Relaxed structures: Fm-3m KF(100) on Pna21 ZnCl2(100)

10 cells of KF(100) on 3 of ZnCl2(100), with [011] along [010]; the film is strained by +0.9% and −2.6% in the plane and +0.5% along its normal. The learned potential PET-MAD placed the film on the substrate, for up to three pairs of terminations. DFT then relaxed up to 6 Å on each side of the interface, with the rest of the substrate held and the rest of the film rigid, and the same atoms of each slab alone.

The interface (72 Cl, 70 F, 70 K and 36 Zn atoms), relaxed in r2SCAN+rVV10:
248
Lattice="0 7.5307 0 -18.1675 0 0 0 0 50.4" pbc="T T F"
Cl -17.421 0.557 7.307
Cl -11.365 0.557 7.307
Cl -5.31 0.557 7.307
Cl -17.409 4.415 7.343
Cl -11.353 4.415 7.343
Cl -5.297 4.415 7.343
Zn -15.319 4.453 8.041
Zn -9.263 4.453 8.041
Zn -3.208 4.453 8.041
Cl -14.35 2.491 8.124
Cl -8.295 2.491 8.124
Cl -2.239 2.491 8.124
Zn -18.07 2.361 8.248
Zn -12.014 2.361 8.248
Zn -5.958 2.361 8.248
Cl -14.355 6.365 8.512
Cl -8.299 6.365 8.512
Cl -2.243 6.365 8.512
Cl -17.469 2.779 10.462
Cl -11.413 2.779 10.462
Cl -5.357 2.779 10.462
Cl -17.385 6.559 10.732
Zn -15.118 6.632 10.652
Cl -11.329 6.559 10.732
Zn -9.062 6.632 10.652
Cl -5.273 6.559 10.732
Zn -3.006 6.632 10.652
Cl -14.348 0.979 11.605
Cl -8.293 0.979 11.605
Cl -2.237 0.979 11.605
Zn -18.109 0.975 11.661
Zn -12.053 0.975 11.661
Zn -5.997 0.975 11.661
Cl -14.394 4.709 11.652
Cl -8.338 4.709 11.652
Cl -2.283 4.709 11.652
Cl -17.414 0.96 13.819
Cl -11.358 0.96 13.819
Cl -5.302 0.96 13.819
Zn -15.151 4.705 13.789
Zn -9.095 4.705 13.789
Zn -3.039 4.705 13.789
Cl -17.424 4.718 13.865
Cl -11.368 4.718 13.865
Cl -5.312 4.718 13.865
Cl -14.396 2.813 14.793
Cl -8.34 2.813 14.793
Cl -2.284 2.813 14.793
Cl -14.386 6.571 14.839
Cl -8.33 6.571 14.839
Cl -2.274 6.571 14.839
Zn -12.123 2.826 14.868
Zn -6.067 2.826 14.868
Zn -0.012 2.826 14.868
Cl -17.414 2.805 17.002
Cl -11.358 2.805 17.002
Cl -5.302 2.805 17.002
Cl -17.424 6.578 17.048
Zn -15.151 6.591 16.973
Cl -11.368 6.578 17.048
Zn -9.095 6.591 16.973
Cl -5.312 6.578 17.048
Zn -3.039 6.591 16.973
Cl -14.396 0.953 17.977
Cl -8.34 0.953 17.977
Cl -2.284 0.953 17.977
Cl -14.386 4.725 18.023
Cl -8.33 4.725 18.023
Cl -2.274 4.725 18.023
Zn -12.123 0.939 18.052
Zn -6.067 0.939 18.052
Zn -0.012 0.939 18.052
Zn -3.045 4.652 20.127
Cl -17.436 0.964 20.209
Cl -11.382 0.966 20.206
Cl -5.33 0.97 20.203
Zn -15.112 4.725 20.171
Zn -9.094 4.724 20.157
Cl -5.316 4.705 20.223
Cl -11.371 4.741 20.299
Cl -17.398 4.713 20.378
Cl -2.308 6.564 21.09
Cl -14.369 2.838 21.184
Cl -8.351 2.836 21.179
Zn -6.092 2.838 21.242
Cl -2.274 2.796 21.158
Cl -14.491 6.64 21.211
Cl -8.366 6.607 21.18
Zn -12.1 2.837 21.286
Zn -0.006 2.808 21.31
Zn -3.059 6.314 23.191
Cl -11.253 2.777 23.414
Cl -5.249 2.868 23.359
Zn -8.855 6.434 23.383
Cl -5.324 6.441 23.438
Zn -15.072 6.472 23.399
Cl -17.458 2.668 23.502
Cl -11.171 6.495 23.7
Cl -17.371 6.522 23.887
Cl -2.511 0.872 24.087
Cl -14.296 0.936 24.273
Cl -8.094 0.888 24.319
Zn -12.017 0.913 24.424
Zn -5.773 0.917 24.366
Cl -14.321 4.697 24.419
Cl -2.195 4.689 24.355
Zn -0.277 0.887 24.482
Cl -8.219 4.679 24.523
F -5.034 0.983 26.13
F -11.755 1.016 26.331
F -0.546 1.005 26.391
K -2.738 2.976 26.824
K -9.922 2.947 26.929
K -2.703 6.464 26.892
K -13.655 2.949 27.015
K -17.099 2.995 27.038
K -13.643 6.552 27.03
K -9.939 6.563 27.03
K -6.521 2.989 27.079
K -6.522 6.504 27.074
F -4.569 4.745 27.243
K -17.133 6.539 27.17
F -15.438 0.981 27.305
F -11.776 4.745 27.262
F -0.874 4.722 27.329
F -8.193 0.988 27.382
F -15.396 4.768 27.448
F -8.245 4.748 27.537
F -2.736 2.765 29.617
F -2.723 6.715 29.618
K -15.422 0.981 29.828
K -11.803 0.981 29.834
K -4.576 0.974 29.845
K -0.867 0.987 29.82
F -13.59 2.83 29.791
F -10.026 2.823 29.816
F -6.306 2.849 29.812
F -17.287 2.85 29.807
K -11.791 4.74 29.806
K -4.524 4.737 29.788
K -0.93 4.734 29.828
F -17.297 6.638 29.836
F -6.309 6.632 29.809
F -13.588 6.659 29.792
F -10.026 6.662 29.812
K -8.187 0.978 29.863
K -15.407 4.741 29.909
K -8.205 4.734 29.949
F -15.436 0.975 32.48
F -11.802 0.975 32.48
F -8.169 0.975 32.48
F -4.535 0.975 32.48
F -0.902 0.975 32.48
K -17.252 2.857 32.48
K -13.619 2.857 32.48
K -9.985 2.857 32.48
K -6.352 2.857 32.48
K -2.718 2.857 32.48
F -15.436 4.74 32.48
F -11.802 4.74 32.48
F -8.169 4.74 32.48
F -4.535 4.74 32.48
F -0.902 4.74 32.48
K -17.252 6.623 32.48
K -13.619 6.623 32.48
K -9.985 6.623 32.48
K -6.352 6.623 32.48
K -2.718 6.623 32.48
K -15.436 0.975 35.132
K -11.802 0.975 35.132
K -8.169 0.975 35.132
K -4.535 0.975 35.132
K -0.902 0.975 35.132
F -17.252 2.857 35.132
F -13.619 2.857 35.132
F -9.985 2.857 35.132
F -6.352 2.857 35.132
F -2.718 2.857 35.132
K -15.436 4.74 35.132
K -11.802 4.74 35.132
K -8.169 4.74 35.132
K -4.535 4.74 35.132
K -0.902 4.74 35.132
F -17.252 6.623 35.132
F -13.619 6.623 35.132
F -9.985 6.623 35.132
F -6.352 6.623 35.132
F -2.718 6.623 35.132
F -15.436 0.975 37.784
F -11.802 0.975 37.784
F -8.169 0.975 37.784
F -4.535 0.975 37.784
F -0.902 0.975 37.784
K -17.252 2.857 37.784
K -13.619 2.857 37.784
K -9.985 2.857 37.784
K -6.352 2.857 37.784
K -2.718 2.857 37.784
F -15.436 4.74 37.784
F -11.802 4.74 37.784
F -8.169 4.74 37.784
F -4.535 4.74 37.784
F -0.902 4.74 37.784
K -17.252 6.623 37.784
K -13.619 6.623 37.784
K -9.985 6.623 37.784
K -6.352 6.623 37.784
K -2.718 6.623 37.784
K -15.426 0.982 40.438
K -11.793 0.982 40.438
K -8.159 0.982 40.438
K -4.526 0.982 40.438
K -0.892 0.982 40.438
F -17.248 2.862 40.449
F -13.615 2.862 40.449
F -9.981 2.862 40.449
F -6.348 2.862 40.449
F -2.714 2.862 40.449
K -15.426 4.747 40.438
K -11.793 4.747 40.438
K -8.159 4.747 40.438
K -4.526 4.747 40.438
K -0.892 4.747 40.438
F -17.248 6.628 40.449
F -13.615 6.628 40.449
F -9.981 6.628 40.449
F -6.348 6.628 40.449
F -2.714 6.628 40.449
F -15.435 0.973 43.07
F -11.802 0.973 43.07
F -8.168 0.973 43.07
F -4.535 0.973 43.07
F -0.901 0.973 43.07
K -17.252 2.857 43.093
K -13.618 2.857 43.093
K -9.985 2.857 43.093
K -6.351 2.857 43.093
K -2.718 2.857 43.093
F -15.435 4.739 43.07
F -11.802 4.739 43.07
F -8.168 4.739 43.07
F -4.535 4.739 43.07
F -0.901 4.739 43.07
K -17.252 6.622 43.093
K -13.618 6.622 43.093
K -9.985 6.622 43.093
K -6.351 6.622 43.093
K -2.718 6.622 43.093

The strained slab of Fm-3m KF(100) alone (70 F and 70 K atoms), relaxed in r2SCAN+rVV10:
140
Lattice="0 7.5307 0 -18.1675 0 0 0 0 30.24" pbc="T T F"
F -15.436 0.974 7.177
F -11.802 0.974 7.177
F -8.169 0.974 7.177
F -4.535 0.974 7.177
F -0.902 0.974 7.177
K -17.252 2.857 7.159
K -13.619 2.857 7.159
K -9.985 2.857 7.159
K -6.352 2.857 7.159
K -2.718 2.857 7.159
F -15.436 4.74 7.177
F -11.802 4.74 7.177
F -8.169 4.74 7.177
F -4.535 4.74 7.177
F -0.902 4.74 7.177
K -17.252 6.623 7.159
K -13.619 6.623 7.159
K -9.985 6.623 7.159
K -6.352 6.623 7.159
K -2.718 6.623 7.159
K -15.436 0.975 9.817
K -11.802 0.975 9.817
K -8.169 0.975 9.817
K -4.535 0.975 9.817
K -0.902 0.975 9.817
F -17.253 2.858 9.809
F -13.619 2.858 9.809
F -9.986 2.858 9.809
F -6.352 2.858 9.809
F -2.719 2.858 9.809
K -15.436 4.74 9.817
K -11.802 4.74 9.817
K -8.169 4.74 9.817
K -4.535 4.74 9.817
K -0.902 4.74 9.817
F -17.253 6.623 9.809
F -13.619 6.623 9.809
F -9.986 6.623 9.809
F -6.352 6.623 9.809
F -2.719 6.623 9.809
F -15.436 0.975 12.468
F -11.802 0.975 12.468
F -8.169 0.975 12.468
F -4.535 0.975 12.468
F -0.902 0.975 12.468
K -17.252 2.857 12.468
K -13.619 2.857 12.468
K -9.985 2.857 12.468
K -6.352 2.857 12.468
K -2.718 2.857 12.468
F -15.436 4.74 12.468
F -11.802 4.74 12.468
F -8.169 4.74 12.468
F -4.535 4.74 12.468
F -0.902 4.74 12.468
K -17.252 6.623 12.468
K -13.619 6.623 12.468
K -9.985 6.623 12.468
K -6.352 6.623 12.468
K -2.718 6.623 12.468
K -15.436 0.975 15.12
K -11.802 0.975 15.12
K -8.169 0.975 15.12
K -4.535 0.975 15.12
K -0.902 0.975 15.12
F -17.252 2.857 15.12
F -13.619 2.857 15.12
F -9.985 2.857 15.12
F -6.352 2.857 15.12
F -2.718 2.857 15.12
K -15.436 4.74 15.12
K -11.802 4.74 15.12
K -8.169 4.74 15.12
K -4.535 4.74 15.12
K -0.902 4.74 15.12
F -17.252 6.623 15.12
F -13.619 6.623 15.12
F -9.985 6.623 15.12
F -6.352 6.623 15.12
F -2.718 6.623 15.12
F -15.436 0.975 17.772
F -11.802 0.975 17.772
F -8.169 0.975 17.772
F -4.535 0.975 17.772
F -0.902 0.975 17.772
K -17.252 2.857 17.772
K -13.619 2.857 17.772
K -9.985 2.857 17.772
K -6.352 2.857 17.772
K -2.718 2.857 17.772
F -15.436 4.74 17.772
F -11.802 4.74 17.772
F -8.169 4.74 17.772
F -4.535 4.74 17.772
F -0.902 4.74 17.772
K -17.252 6.623 17.772
K -13.619 6.623 17.772
K -9.985 6.623 17.772
K -6.352 6.623 17.772
K -2.718 6.623 17.772
K -15.426 0.982 20.425
K -11.793 0.982 20.425
K -8.159 0.982 20.425
K -4.526 0.982 20.425
K -0.892 0.982 20.425
F -17.248 2.862 20.436
F -13.615 2.862 20.436
F -9.981 2.862 20.436
F -6.348 2.862 20.436
F -2.714 2.862 20.436
K -15.426 4.747 20.425
K -11.793 4.747 20.425
K -8.159 4.747 20.425
K -4.526 4.747 20.425
K -0.892 4.747 20.425
F -17.248 6.628 20.436
F -13.615 6.628 20.436
F -9.981 6.628 20.436
F -6.348 6.628 20.436
F -2.714 6.628 20.436
F -15.435 0.973 23.057
F -11.802 0.973 23.057
F -8.168 0.973 23.057
F -4.535 0.973 23.057
F -0.901 0.973 23.057
K -17.252 2.857 23.081
K -13.618 2.857 23.081
K -9.985 2.857 23.081
K -6.351 2.857 23.081
K -2.718 2.857 23.081
F -15.435 4.739 23.057
F -11.802 4.739 23.057
F -8.168 4.739 23.057
F -4.535 4.739 23.057
F -0.901 4.739 23.057
K -17.252 6.622 23.081
K -13.618 6.622 23.081
K -9.985 6.622 23.081
K -6.351 6.622 23.081
K -2.718 6.622 23.081
